Relaxed surfaces of Ca3Ga2Si3O12 (Ia-3d)

Miller indices refer to the conventional cell with roughly a = 12.0 Å. A slab's termination, or an adsorbate's site, needn't be the most stable one. Unless it was free, the lattice is the bulk crystal's, which may come from another functional.

A (110) slab (24 Ca, 16 Ga, 96 O and 24 Si atoms), relaxed in r2SCAN with the first 82 atoms held:
160
Lattice="10.377 0 0 -3.459 9.7835 0 0 0 31.9656" pbc="T T F"
O 6.316 1.465 11.746
O 5.79 8.319 11.746
O 9.249 1.367 11.915
O 2.857 8.416 11.915
O 4.464 3.481 11.991
O 7.642 6.302 11.991
Ca 2.594 1.834 12.072
Si 6.053 3.057 12.072
Si 6.053 6.726 12.072
Ca -0.865 7.949 12.072
O 4.061 0.098 12.648
O -2.331 9.686 12.648
O -1.262 3.991 12.724
O 2.991 5.792 12.724
Ca 7.783 0 13.132
Si -0.865 2.446 13.132
Ca 0.865 4.892 13.132
Si 2.594 7.338 13.132
O 0.724 2.587 13.54
O 1.005 7.197 13.54
O 6.45 3.477 13.615
O 5.656 6.307 13.615
Si 4.324 0.611 14.191
Ca 4.324 4.28 14.191
Ca 7.783 5.503 14.191
Si -2.594 9.172 14.191
O 8.583 1.838 14.348
O 3.394 1.969 14.273
O -1.665 7.815 14.273
O 3.524 7.945 14.348
O 5.913 0.894 14.517
O 6.194 8.889 14.517
Ga 1.729 2.446 15.25
Ga 6.918 2.446 15.25
O 2.197 4.377 15.175
O -0.468 5.406 15.175
Ga 0 7.338 15.25
Ga 5.188 7.338 15.25
O 1.262 0.514 15.325
O 0.468 9.269 15.325
O 7.923 3.997 15.983
O 4.183 5.786 15.983
O 0.065 2.923 16.227
O 5.253 3.053 16.152
O 6.853 6.73 16.152
O 1.665 6.86 16.227
Ca 9.512 0.611 16.309
Si -0.865 4.28 16.309
Si 2.594 5.503 16.309
Ca 2.594 9.172 16.309
O 7.386 1.415 16.885
O 4.721 8.368 16.885
O 2.735 2.305 16.96
O -1.005 7.479 16.96
Ca 2.594 0 17.368
Si 4.324 2.446 17.368
Ca 6.053 4.892 17.368
Si -2.594 7.338 17.368
O 4.721 0.901 17.776
O -2.991 8.883 17.776
O -0.602 4.794 17.851
O 2.331 4.989 17.851
Si 7.783 1.834 18.427
Ca 0.865 3.057 18.427
Ca 0.865 6.726 18.427
Si 4.324 7.949 18.427
O 9.372 1.411 18.509
O 2.735 8.373 18.509
O 4.587 3.525 18.584
O 7.52 6.259 18.584
O 7.52 3.427 18.753
O 4.587 6.357 18.753
O 1.665 1.085 19.411
O 0.065 8.699 19.411
Ga 0 0 19.486
Ga 5.188 0 19.486
Ga -1.729 4.892 19.486
Ga 3.459 4.892 19.486
O 6.853 1.085 19.561
O 5.253 8.699 19.561
O 2.331 3.427 20.219
O -0.602 6.357 20.219
O 1.078 9.313 7.13
O 9.284 1.823 7.645
O 3.398 2.234 7.655
O 3.226 7.637 7.705
Ca -0.803 4.807 7.764
O -2.868 9.235 7.824
Ca 2.587 5.431 7.891
Si 2.298 8.872 7.951
Ca 2.833 0.236 8.334
O 1.113 3.858 8.292
Si 10.084 0.74 8.445
O 0.551 6.476 8.36
O 5.936 2.85 8.55
O -2.208 6.358 8.52
O 5.896 7.285 8.717
Si 4.357 2.623 8.844
Si 7.406 7.78 8.796
Ca 6.115 5.07 9.118
O 3.953 4.203 9.329
O 2.784 9.684 9.281
O 9.12 0.099 9.602
O 0.822 1.531 9.551
Ca 7.649 1.901 9.569
Si 0.734 3.218 9.69
O -0.891 3.645 9.871
Si 0.831 6.767 9.908
Ca 4.225 7.955 9.924
O 4.028 1.456 10.059
O 2.393 6.275 10.114
O -2.341 8.506 10.158
O 0.621 8.367 10.253
Ga 5.144 0.072 10.973
O 1.655 3.639 10.989
O 7.001 3.852 10.966
Ga 3.44 4.913 11.014
O -0.154 6.006 11.03
O 5.1 5.975 11.006
Ga -1.703 4.832 11.119
Ga 6.839 9.7 11.115
O 4.242 1.417 20.441
O -0.544 3.511 20.42
O 2.255 6.225 20.374
Si 2.661 1.824 20.461
Ca 6.1 6.749 20.545
Si -0.939 7.968 20.465
O -2.5 8.371 20.465
Ca 6.005 3.032 20.551
O 7.537 4.947 21.147
O 9.878 0.824 21.207
O 4.506 4.792 21.172
O 2.161 8.878 21.216
Si 2.616 7.344 21.511
Si 9.533 2.378 21.587
Ca 1.014 4.658 21.667
O 2.22 1.361 21.92
O 7.948 2.34 21.949
O 4.184 7.406 21.884
Ca 4.293 9.768 21.996
O -0.569 8.421 22.066
Si 7.827 5.302 22.742
O 5.067 2.971 22.845
Si 4.213 4.365 22.762
O 1.748 6.788 22.834
Ca 4.284 0.656 22.943
O 0.094 2.814 22.861
O 7.098 6.757 22.886
Ca -2.691 9.388 22.929
O -0.92 5.524 23.048
Ga 0.001 6.999 22.95
O 2.657 3.951 23.104
Ga 1.807 2.334 23.488
Ga 6.812 2.547 23.512
Ga 5.306 7.154 23.486
O 6.403 0.836 23.679
O 5.638 8.876 23.663
O 7.38 4.226 23.845
O 4.661 5.505 23.814
O 2.252 0.867 24.376

A (110) slab (24 Ca, 16 Ga, 96 O and 24 Si atoms), relaxed in r2SCAN with the first 84 atoms held:
160
Lattice="10.377 0 0 -3.459 9.7835 0 0 0 31.9656" pbc="T T F"
Ga 0 0 11.746
Ga 5.188 0 11.746
Ga -1.729 4.892 11.746
Ga 3.459 4.892 11.746
O 1.794 3.807 11.822
O -0.065 5.977 11.822
O 6.316 1.465 12.479
O 5.79 8.319 12.479
O 9.249 1.367 12.648
O 2.857 8.416 12.648
O 4.464 3.481 12.724
O 7.642 6.302 12.724
Ca 2.594 1.834 12.805
Si 6.053 3.057 12.805
Si 6.053 6.726 12.805
Ca -0.865 7.949 12.805
O 4.061 0.098 13.381
O -2.331 9.686 13.381
O -1.262 3.991 13.457
O 2.991 5.792 13.457
Ca 7.783 0 13.865
Si -0.865 2.446 13.865
Ca 0.865 4.892 13.865
Si 2.594 7.338 13.865
O 0.724 2.587 14.273
O 6.45 3.477 14.348
O 5.656 6.307 14.348
O 1.005 7.197 14.273
Si 4.324 0.611 14.924
Ca 4.324 4.28 14.924
Ca 7.783 5.503 14.924
Si -2.594 9.172 14.924
O 3.394 1.969 15.006
O -1.665 7.815 15.006
O 8.583 1.838 15.081
O 3.524 7.945 15.081
O 5.913 0.894 15.25
O 6.194 8.889 15.25
O 2.197 4.377 15.908
O -0.468 5.406 15.908
Ga 1.729 2.446 15.983
Ga 6.918 2.446 15.983
Ga 0 7.338 15.983
Ga 5.188 7.338 15.983
O 1.262 0.514 16.058
O 0.468 9.269 16.058
O 7.923 3.997 16.716
O 4.183 5.786 16.716
O 5.253 3.053 16.885
O 6.853 6.73 16.885
Ca 9.512 0.611 17.042
O 0.065 2.923 16.96
Si -0.865 4.28 17.042
Si 2.594 5.503 17.042
O 1.665 6.86 16.96
Ca 2.594 9.172 17.042
O 7.386 1.415 17.618
O 4.721 8.368 17.618
O 2.735 2.305 17.693
O -1.005 7.479 17.693
Ca 2.594 0 18.101
Si 4.324 2.446 18.101
Ca 6.053 4.892 18.101
Si -2.594 7.338 18.101
O 4.721 0.901 18.509
O -2.991 8.883 18.509
O -0.602 4.794 18.584
O 2.331 4.989 18.584
O 9.372 1.411 19.242
Si 7.783 1.834 19.16
Ca 0.865 3.057 19.16
Ca 0.865 6.726 19.16
Si 4.324 7.949 19.16
O 2.735 8.373 19.242
O 4.587 3.525 19.317
O 7.52 6.259 19.317
O 7.52 3.427 19.486
O 4.587 6.357 19.486
O 1.665 1.085 20.144
O 0.065 8.699 20.144
Ga 0 0 20.219
Ga 5.188 0 20.219
Ga -1.729 4.892 20.219
Ga 3.459 4.892 20.219
O 9.885 0.253 7.266
O 5.131 3.863 7.28
O 7.181 0.896 7.821
Ga 6.39 2.725 7.795
Ca 3.054 3.979 7.944
O 1.408 9.071 7.946
Si 5.242 9.712 8.218
O 4.112 8.446 8.25
O 3.237 1.816 8.531
O 7.797 3.547 8.527
O -1.605 8.183 8.537
Si 2.82 9.464 8.573
Ca 1.197 0.789 8.706
Ca -0.792 4.634 8.652
Ga 0.16 8.225 8.933
O 1.092 3.39 9.094
O 0.596 6.4 9.122
O 6.264 7.242 9.277
O 5.732 2.199 9.49
Ca 6.119 4.902 9.642
Si -2.595 7.461 9.706
O 9.105 0.227 9.787
Si 4.148 2.221 9.804
O 3.908 3.865 10.075
O -2.086 5.933 10.061
O 2.868 9.548 10.186
Ca 7.805 1.97 10.562
Ca 4.398 7.855 10.592
Si 0.812 3.111 10.68
Si 0.989 6.587 10.72
O -0.76 3.565 10.774
O 2.562 6.274 10.78
O 0.638 8.228 10.828
O 0.977 1.502 10.948
O -2.342 8.541 10.904
O 3.879 1.184 11.008
O 6.974 3.832 11.674
O 5.146 5.954 11.677
O 6.876 1.062 20.289
O 5.245 8.724 20.292
O 2.15 6.076 20.958
O -0.753 6.394 21.017
O 2.367 3.337 21.137
O -0.612 3.649 21.061
O 4.291 1.382 21.186
Si 2.719 1.695 21.246
O -2.49 8.457 21.192
Si -0.917 8.003 21.285
Ca 6.128 2.963 21.374
Ca 6.076 6.862 21.404
O 4.598 4.656 21.779
O -0.357 1.041 21.904
O 2.178 8.757 21.891
O 7.376 5.119 22.178
Si 2.419 7.113 22.162
Ca 7.848 0.011 22.323
Si -0.866 2.569 22.26
O 4.003 7.091 22.476
O 7.994 2.35 22.689
O 2.325 1.508 22.844
O -0.637 8.282 22.872
Ga 1.89 3.333 23.032
Ca -0.533 5.68 23.26
Ca -2.521 9.526 23.313
O 0.124 3.291 23.428
Si 4.55 4.572 23.392
O 1.508 6.708 23.434
O 6.067 8.439 23.439
O 5.842 3.554 23.715
Si 6.972 4.82 23.747
O 3.138 4.179 24.02
Ca 1.325 8.871 24.022
O 5.451 5.788 24.145
Ga 4.661 7.617 24.171
O 8.156 5.145 24.7
O 3.402 8.754 24.686

A (110) slab (24 Ca, 16 Ga, 96 O and 24 Si atoms), relaxed in r2SCAN with the first 80 atoms held:
160
Lattice="10.377 0 0 -3.459 9.7835 0 0 0 31.3078" pbc="T T F"
O 6.983 3.807 11.746
O 5.124 5.977 11.746
Ga 0 0 11.822
Ga 5.188 0 11.822
Ga -1.729 4.892 11.822
Ga 3.459 4.892 11.822
O 1.794 3.807 11.897
O -0.065 5.977 11.897
O 6.316 1.465 12.555
O 5.79 8.319 12.555
O 9.249 1.367 12.724
O 2.857 8.416 12.724
O 4.464 3.481 12.799
O 7.642 6.302 12.799
Ca 2.594 1.834 12.881
Si 6.053 3.057 12.881
Si 6.053 6.726 12.881
Ca -0.865 7.949 12.881
O 4.061 0.098 13.457
O -1.262 3.991 13.532
O 2.991 5.792 13.532
O -2.331 9.686 13.457
Ca 7.783 0 13.94
Si -0.865 2.446 13.94
Ca 0.865 4.892 13.94
Si 2.594 7.338 13.94
O 0.724 2.587 14.348
O 1.005 7.197 14.348
O 6.45 3.477 14.423
O 5.656 6.307 14.423
Si 4.324 0.611 14.999
Ca 4.324 4.28 14.999
Ca 7.783 5.503 14.999
Si -2.594 9.172 14.999
O 3.394 1.969 15.081
O -1.665 7.815 15.081
O 8.583 1.838 15.156
O 3.524 7.945 15.156
O 5.913 0.894 15.325
O 6.194 8.889 15.325
O 2.197 4.377 15.983
O -0.468 5.406 15.983
O 1.262 0.514 16.133
Ga 1.729 2.446 16.058
Ga 6.918 2.446 16.058
Ga 0 7.338 16.058
Ga 5.188 7.338 16.058
O 0.468 9.269 16.133
O 7.923 3.997 16.791
O 4.183 5.786 16.791
O 0.065 2.923 17.035
O 5.253 3.053 16.96
O 6.853 6.73 16.96
O 1.665 6.86 17.035
Ca 9.512 0.611 17.117
Si -0.865 4.28 17.117
Si 2.594 5.503 17.117
Ca 2.594 9.172 17.117
O 7.386 1.415 17.693
O 4.721 8.368 17.693
O 2.735 2.305 17.768
O -1.005 7.479 17.768
Ca 2.594 0 18.176
Si 4.324 2.446 18.176
Ca 6.053 4.892 18.176
Si -2.594 7.338 18.176
O 4.721 0.901 18.584
O -2.991 8.883 18.584
O -0.602 4.794 18.659
O 2.331 4.989 18.659
Si 7.783 1.834 19.235
Ca 0.865 3.057 19.235
Ca 0.865 6.726 19.235
Si 4.324 7.949 19.235
O 9.372 1.411 19.317
O 2.735 8.373 19.317
O 4.587 3.525 19.392
O 7.52 6.259 19.392
O 7.52 3.427 19.561
O 4.587 6.357 19.561
O 6.412 0.623 7.495
O 5.694 9.161 7.495
O 7.383 4.011 7.676
O 4.723 5.773 7.676
Ga 7.012 2.285 7.844
Ga 5.095 7.499 7.844
Ga 1.716 2.349 7.885
Ga 0.013 7.435 7.885
O 0.817 0.806 8.312
O 0.913 8.978 8.312
O 8.787 1.899 8.473
O 3.415 1.958 8.495
O -1.686 7.825 8.495
O 3.319 7.885 8.473
Si 9.604 0.479 8.585
Ca -1.022 4.327 8.61
Ca 2.752 5.457 8.61
Si 2.503 9.305 8.585
O 1.205 3.551 9.244
O 0.525 6.233 9.244
O 5.899 2.532 9.418
Ca 6.053 4.892 9.377
O 6.208 7.251 9.418
Ca 2.594 0 9.651
Si 4.319 2.466 9.77
Si 7.788 7.317 9.77
O 3.928 4.025 10.102
O 8.179 5.759 10.102
O 9.284 0.066 10.165
O 2.823 9.718 10.165
Ca 7.83 1.833 10.793
Si 0.825 3.077 10.794
O -0.758 3.494 10.824
O 2.487 6.29 10.824
Si 0.904 6.706 10.794
Ca 4.277 7.95 10.793
O 3.997 1.357 10.935
O -2.267 8.427 10.935
O 1.105 1.486 11.065
O 0.624 8.297 11.065
O 1.698 1.22 20.221
O 0.032 8.564 20.221
Ga 0.005 0.014 20.282
O 6.838 1.081 20.324
Ga 8.607 4.794 20.285
Ga 3.5 4.989 20.285
O 5.269 8.702 20.324
Ga 1.724 9.77 20.282
O 4.188 1.267 21.248
O -0.521 3.55 21.211
O 2.251 6.233 21.211
O -2.458 8.516 21.248
Si 2.637 1.711 21.47
Si -0.908 8.073 21.47
Ca 6.174 3.036 21.589
O 2.634 3.385 21.58
O -0.904 6.399 21.58
Ca 5.933 6.747 21.589
O 4.632 4.814 21.835
O 7.474 4.97 21.835
O 9.914 0.832 21.972
O 2.192 8.952 21.972
Ca 7.783 0 22.149
Si 9.503 2.415 22.403
Si 2.603 7.368 22.403
O 7.936 2.209 22.705
O 4.171 7.575 22.705
O 2.221 1.211 22.938
Si 3.77 3.918 22.919
Si -2.041 5.866 22.919
O -0.492 8.573 22.938
Ca 0.865 4.892 23.231
O 4.7 2.713 23.4
O 7.406 7.07 23.4
Ca 4.337 0.446 23.478
Ca -2.607 9.338 23.478
O 0.086 2.727 23.663
O 1.644 7.057 23.663
O 2.916 4.666 24.001
O -1.187 5.117 24.001

A (100) slab (24 Ca, 16 Ga, 96 O and 24 Si atoms), relaxed in r2SCAN with the first 68 atoms held:
160
Lattice="11.9823 0 0 0 11.9823 0 0 0 27.0023" pbc="T T F"
O 10.135 0.465 11.432
O 1.847 5.526 11.432
O 7.838 6.456 11.432
O 4.144 11.517 11.432
O 0.572 1.847 11.538
O 11.411 4.144 11.538
O 5.42 7.838 11.538
O 6.563 10.135 11.538
Ga 0 0 12.003
Ga 5.991 0 12.003
Ca 2.996 1.498 12.003
Si 8.987 1.498 12.003
Si 2.996 4.493 12.003
Ca 8.987 4.493 12.003
Ga 0 5.991 12.003
Ga 5.991 5.991 12.003
Ca 2.996 7.489 12.003
Si 8.987 7.489 12.003
Si 2.996 10.485 12.003
Ca 8.987 10.485 12.003
O 5.42 1.847 12.469
O 6.563 4.144 12.469
O 0.572 7.838 12.469
O 11.411 10.135 12.469
O 7.838 0.465 12.575
O 4.144 5.526 12.575
O 10.135 6.456 12.575
O 1.847 11.517 12.575
O 9.558 2.53 13.152
O 2.424 3.461 13.152
O 8.415 8.522 13.152
O 3.567 9.452 13.152
Ca 0 2.996 13.501
Si 5.991 2.996 13.501
Si 0 8.987 13.501
Ca 5.991 8.987 13.501
O 11.517 0.572 13.85
O 0.465 5.42 13.85
O 6.456 6.563 13.85
O 5.526 11.411 13.85
O 3.461 1.148 14.427
O 8.522 4.843 14.427
O 2.53 7.14 14.427
O 9.452 10.834 14.427
O 7.14 2.424 14.534
O 4.843 3.567 14.534
O 10.834 8.415 14.534
O 1.148 9.558 14.534
Ca 1.498 0 14.999
Si 4.493 0 14.999
Ca 7.489 0 14.999
Si 10.485 0 14.999
Ga 2.996 2.996 14.999
Ga 8.987 2.996 14.999
Si 1.498 5.991 14.999
Ca 4.493 5.991 14.999
Si 7.489 5.991 14.999
Ca 10.485 5.991 14.999
Ga 2.996 8.987 14.999
Ga 8.987 8.987 14.999
O 1.148 2.424 15.464
O 10.834 3.567 15.464
O 4.843 8.415 15.464
O 7.14 9.558 15.464
O 9.452 1.148 15.57
O 2.53 4.843 15.57
O 8.522 7.14 15.57
O 3.461 10.834 15.57
Si 0 8.987 7.484
Ca 0 2.996 7.575
O 5.38 6.481 7.765
O 6.603 11.493 7.765
O 0.554 0.744 7.882
O 11.429 5.247 7.882
O 9.473 7.166 8.436
O 1.183 8.398 8.437
O 10.799 9.575 8.437
O 2.51 10.808 8.436
O 8.651 1.159 8.516
O 3.331 4.832 8.516
O 4.599 2.228 8.592
O 7.383 3.763 8.592
Ca 7.341 6.054 8.786
Ca 4.641 11.92 8.786
Si 4.426 6.004 8.937
Si 7.557 11.969 8.937
Si 1.521 0.036 8.987
Ca 10.553 0.046 8.982
Ca 1.429 5.945 8.982
Si 10.461 5.955 8.987
Ga 8.891 2.947 9.181
Ga 3.091 3.045 9.181
Ga 8.939 8.867 9.171
Ga 3.044 9.107 9.171
O 10.819 2.489 9.435
O 1.163 3.502 9.435
O 3.362 7.215 9.456
O 7.166 8.384 9.505
O 4.816 9.589 9.505
O 8.621 10.759 9.456
O 2.537 1.144 9.631
O 9.445 4.848 9.631
O 6.54 0.525 10.144
O 5.443 5.466 10.144
O 11.52 6.573 10.134
O 0.462 11.4 10.134
Ca 5.991 2.996 10.268
Si 0 2.996 10.507
Ca 0 8.987 10.503
Si 5.991 8.987 10.463
O 8.38 2.538 10.931
O 3.602 3.454 10.931
O 9.628 8.528 10.904
O 2.354 9.446 10.904
O 5.529 0.609 16.077
O 6.453 5.382 16.077
O 0.495 6.6 16.093
O 11.487 11.374 16.093
Ca 5.991 2.996 16.44
Si 5.991 8.987 16.479
Si 0 2.996 16.559
Ca 0 8.987 16.742
O 2.488 8.449 16.913
O 9.494 9.525 16.913
O 3.803 2.467 17.174
O 8.179 3.524 17.174
O 11.446 1.778 17.495
O 0.537 4.214 17.495
O 4.193 6.333 17.457
O 7.789 11.64 17.457
O 6.492 7.838 17.551
O 5.491 10.136 17.551
Ga 5.939 0.032 17.788
Ga 6.043 5.96 17.788
Ga 0.26 6.014 17.885
Ga 11.722 11.959 17.885
Ca 9.176 1.682 18.143
Ca 2.806 4.309 18.143
O 10.999 7.231 18.123
Si 3.111 7.425 18.058
Ca 8.906 7.622 18.091
Ca 3.076 10.352 18.091
Si 8.871 10.549 18.058
O 0.984 10.743 18.123
O 6.531 1.725 18.368
O 5.451 4.267 18.368
O 4.241 0.201 18.645
O 7.741 5.79 18.645
O 1.93 6.424 18.627
O 10.052 11.549 18.627
Si 3.606 1.716 18.677
Si 8.376 4.275 18.677
O 2.116 2.047 19.049
O 9.866 3.944 19.049
O 3.84 8.368 19.157
O 8.142 9.606 19.157
Si 5.991 2.996 19.26
Ca 5.991 8.987 19.457
O 4.583 2.476 19.869
O 7.399 3.515 19.869
